Relaxed structures: In4Sn

Biaxial strain was applied to In4Sn in the (001) plane. Positive strain is tensile. Indices refer to the conventional cell of the ordered crystal (C2/m). On the tetragonal axes of the simpler crystal in which In and Sn aren't told apart, (001) is of the type {101}. The atoms and the rest of the lattice relaxed, so that the only stress is the imposed one.

In4Sn (C2/m), relaxed in r2SCAN (our DFT code):
{"group": "C2/m", "cell": {"a": 5.587, "b": 3.49, "c": 13.588, "beta": 90.52}, "sites": [["In", "4i", 0.0395, 0.5, 0.7977], ["In", "4i", 0.2038, 0, 0.599], ["Sn", "2a", 0, 0, 0]]}

In4Sn (C2/m), relaxed in PBEsol (our DFT code):
{"group": "C2/m", "cell": {"a": 5.527, "b": 3.465, "c": 13.437, "beta": 90.58}, "sites": [["In", "4i", 0.0598, 0.5, 0.7978], ["In", "4i", 0.1992, 0, 0.5991], ["Sn", "2a", 0, 0, 0]]}

In4Sn (C2/m), relaxed in rev-vdW-DF2 (VASP):
{"group": "C2/m", "cell": {"a": 5.6, "b": 3.534, "c": 13.609, "beta": 90.72}, "sites": [["In", "4i", 0.0655, 0.5, 0.7985], ["In", "4i", 0.1997, 0, 0.5994], ["Sn", "2a", 0, 0, 0]]}

In4Sn (C2/m), relaxed in TM (VASP):
{"group": "C2/m", "cell": {"a": 5.489, "b": 3.434, "c": 13.345, "beta": 90.26}, "sites": [["In", "4i", 0.0361, 0.5, 0.7965], ["In", "4i", 0.1907, 0, 0.598], ["Sn", "2a", 0, 0, 0]]}

In4Sn (C2/m), relaxed in HSE06 (our DFT code):
{"group": "C2/m", "cell": {"a": 5.722, "b": 3.442, "c": 13.614, "beta": 91.97}, "sites": [["In", "4i", 0.0536, 0.5, 0.7993], ["In", "4i", 0.1993, 0, 0.5996], ["Sn", "2a", 0, 0, 0]]}

In4Sn (C2/m), relaxed in AM05 (SIESTA):
{"group": "C2/m", "cell": {"a": 5.543, "b": 3.474, "c": 13.475, "beta": 90.72}, "sites": [["In", "4i", 0.0613, 0.5, 0.7973], ["In", "4i", 0.1966, 0, 0.599], ["Sn", "2a", 0, 0, 0]]}

In4Sn (C2/m), -1.5% biaxial strain in the (001) plane, relaxed in r2SCAN (our DFT code) (doubtful):
{"group": "C2/m", "cell": {"a": 5.506, "b": 3.438, "c": 13.845, "beta": 90.3}, "sites": [["In", "4i", 0.0294, 0.5, 0.7988], ["In", "4i", 0.2166, 0, 0.5993], ["Sn", "2a", 0, 0, 0]]}

In4Sn (C2/m), -1.5% biaxial strain in the (001) plane, relaxed in PBEsol (our DFT code):
{"group": "C2/m", "cell": {"a": 5.445, "b": 3.413, "c": 13.589, "beta": 90.63}, "sites": [["In", "4i", 0.0584, 0.5, 0.7982], ["In", "4i", 0.2, 0, 0.5992], ["Sn", "2a", 0, 0, 0]]}

In4Sn (C2/m), -1.5% biaxial strain in the (001) plane, relaxed in HSE06 (our DFT code):
{"group": "C2/m", "cell": {"a": 5.632, "b": 3.391, "c": 13.692, "beta": 91.99}, "sites": [["In", "4i", 0.0528, 0.5, 0.7993], ["In", "4i", 0.201, 0, 0.5996], ["Sn", "2a", 0, 0, 0]]}

In4Sn (C2/m), -1.5% biaxial strain in the (001) plane, relaxed in AM05 (SIESTA):
{"group": "C2/m", "cell": {"a": 5.46, "b": 3.422, "c": 13.616, "beta": 90.71}, "sites": [["In", "4i", 0.058, 0.5, 0.7977], ["In", "4i", 0.1964, 0, 0.599], ["Sn", "2a", 0, 0, 0]]}

In4Sn (C2/m), -0.75% biaxial strain in the (001) plane, relaxed in r2SCAN (our DFT code):
{"group": "C2/m", "cell": {"a": 5.548, "b": 3.464, "c": 13.646, "beta": 90.56}, "sites": [["In", "4i", 0.038, 0.5, 0.7979], ["In", "4i", 0.2059, 0, 0.599], ["Sn", "2a", 0, 0, 0]]}

In4Sn (C2/m), -0.75% biaxial strain in the (001) plane, relaxed in PBEsol (our DFT code):
{"group": "C2/m", "cell": {"a": 5.486, "b": 3.439, "c": 13.49, "beta": 90.65}, "sites": [["In", "4i", 0.0591, 0.5, 0.7978], ["In", "4i", 0.1991, 0, 0.5991], ["Sn", "2a", 0, 0, 0]]}

In4Sn (C2/m), -0.75% biaxial strain in the (001) plane, relaxed in HSE06 (our DFT code):
{"group": "C2/m", "cell": {"a": 5.675, "b": 3.416, "c": 13.656, "beta": 91.97}, "sites": [["In", "4i", 0.053, 0.5, 0.7993], ["In", "4i", 0.2002, 0, 0.5996], ["Sn", "2a", 0, 0, 0]]}

In4Sn (C2/m), -0.75% biaxial strain in the (001) plane, relaxed in AM05 (SIESTA):
{"group": "C2/m", "cell": {"a": 5.501, "b": 3.448, "c": 13.52, "beta": 90.75}, "sites": [["In", "4i", 0.0595, 0.5, 0.7974], ["In", "4i", 0.1956, 0, 0.599], ["Sn", "2a", 0, 0, 0]]}

In4Sn (C2/m), +0.75% biaxial strain in the (001) plane, relaxed in r2SCAN (our DFT code):
{"group": "C2/m", "cell": {"a": 5.632, "b": 3.516, "c": 13.518, "beta": 90.39}, "sites": [["In", "4i", 0.0414, 0.5, 0.7975], ["In", "4i", 0.204, 0, 0.5989], ["Sn", "2a", 0, 0, 0]]}

In4Sn (C2/m), +0.75% biaxial strain in the (001) plane, relaxed in PBEsol (our DFT code):
{"group": "C2/m", "cell": {"a": 5.569, "b": 3.491, "c": 13.38, "beta": 90.55}, "sites": [["In", "4i", 0.06, 0.5, 0.7976], ["In", "4i", 0.1997, 0, 0.5991], ["Sn", "2a", 0, 0, 0]]}

In4Sn (C2/m), +0.75% biaxial strain in the (001) plane, relaxed in HSE06 (our DFT code):
{"group": "C2/m", "cell": {"a": 5.761, "b": 3.468, "c": 13.573, "beta": 92.02}, "sites": [["In", "4i", 0.0567, 0.5, 0.7994], ["In", "4i", 0.1981, 0, 0.5997], ["Sn", "2a", 0, 0, 0]]}

In4Sn (C2/m), +0.75% biaxial strain in the (001) plane, relaxed in AM05 (SIESTA):
{"group": "C2/m", "cell": {"a": 5.584, "b": 3.5, "c": 13.421, "beta": 90.62}, "sites": [["In", "4i", 0.0573, 0.5, 0.7972], ["In", "4i", 0.1944, 0, 0.599], ["Sn", "2a", 0, 0, 0]]}

In4Sn (C2/m), +1.5% biaxial strain in the (001) plane, relaxed in r2SCAN (our DFT code) (doubtful):
{"group": "C2/m", "cell": {"a": 5.674, "b": 3.543, "c": 13.449, "beta": 90.31}, "sites": [["In", "4i", 0.0433, 0.5, 0.7973], ["In", "4i", 0.2043, 0, 0.5989], ["Sn", "2a", 0, 0, 0]]}

In4Sn (C2/m), +1.5% biaxial strain in the (001) plane, relaxed in PBEsol (our DFT code):
{"group": "C2/m", "cell": {"a": 5.611, "b": 3.517, "c": 13.314, "beta": 90.48}, "sites": [["In", "4i", 0.0607, 0.5, 0.7976], ["In", "4i", 0.2006, 0, 0.5991], ["Sn", "2a", 0, 0, 0]]}

In4Sn (C2/m), +1.5% biaxial strain in the (001) plane, relaxed in rev-vdW-DF2 (VASP):
{"group": "C2/m", "cell": {"a": 5.683, "b": 3.588, "c": 13.493, "beta": 90.84}, "sites": [["In", "4i", 0.0735, 0.5, 0.799], ["In", "4i", 0.2042, 0, 0.5998], ["Sn", "2a", 0, 0, 0]]}

In4Sn (C2/m), +1.5% biaxial strain in the (001) plane, relaxed in TM (VASP) (doubtful: the cells may differ in a second way, such as a distortion that only some of them made, so their differences needn't come from the stated change):
{"group": "C2/m", "cell": {"a": 5.565, "b": 3.488, "c": 13.261, "beta": 90.66}, "sites": [["In", "4i", 0.0692, 0.5, 0.7972], ["In", "4i", 0.1957, 0, 0.5981], ["Sn", "2a", 0, 0, 0]]}

In4Sn (C2/m), +1.5% biaxial strain in the (001) plane, relaxed in HSE06 (our DFT code) (doubtful: the cells may differ in a second way, such as a distortion that only some of them made, so their differences needn't come from the stated change):
{"group": "C2/m", "cell": {"a": 5.804, "b": 3.494, "c": 13.525, "beta": 92.48}, "sites": [["In", "4i", 0.0894, 0.5, 0.8005], ["In", "4i", 0.2055, 0, 0.5999], ["Sn", "2a", 0, 0, 0]]}

In4Sn (C2/m), +1.5% biaxial strain in the (001) plane, relaxed in AM05 (SIESTA):
{"group": "C2/m", "cell": {"a": 5.626, "b": 3.526, "c": 13.361, "beta": 90.59}, "sites": [["In", "4i", 0.0573, 0.5, 0.7971], ["In", "4i", 0.1954, 0, 0.599], ["Sn", "2a", 0, 0, 0]]}

In4Sn (C2/m), +1.5% biaxial strain in the (001) plane, other dimensions held, relaxed in r2SCAN (our DFT code) (doubtful):
{"group": "C2/m", "cell": {"a": 5.674, "b": 3.543, "c": 13.585, "beta": 90.59}, "sites": [["In", "4i", 0.0421, 0.5, 0.7977], ["In", "4i", 0.2059, 0, 0.5989], ["Sn", "2a", 0, 0, 0]]}

In4Sn (C2/m), +1.5% biaxial strain in the (001) plane, other dimensions held, relaxed in PBEsol (our DFT code):
{"group": "C2/m", "cell": {"a": 5.611, "b": 3.517, "c": 13.436, "beta": 90.6}, "sites": [["In", "4i", 0.0597, 0.5, 0.7978], ["In", "4i", 0.1998, 0, 0.5992], ["Sn", "2a", 0, 0, 0]]}

In4Sn (C2/m), +1.5% biaxial strain in the (001) plane, other dimensions held, relaxed in HSE06 (our DFT code):
{"group": "C2/m", "cell": {"a": 5.804, "b": 3.494, "c": 13.621, "beta": 91.97}, "sites": [["In", "4i", 0.0561, 0.5, 0.7995], ["In", "4i", 0.2002, 0, 0.5998], ["Sn", "2a", 0, 0, 0]]}

In4Sn (C2/m), +1.5% biaxial strain in the (001) plane, other dimensions held, relaxed in AM05 (SIESTA):
{"group": "C2/m", "cell": {"a": 5.626, "b": 3.526, "c": 13.476, "beta": 90.73}, "sites": [["In", "4i", 0.0606, 0.5, 0.7974], ["In", "4i", 0.1968, 0, 0.5991], ["Sn", "2a", 0, 0, 0]]}
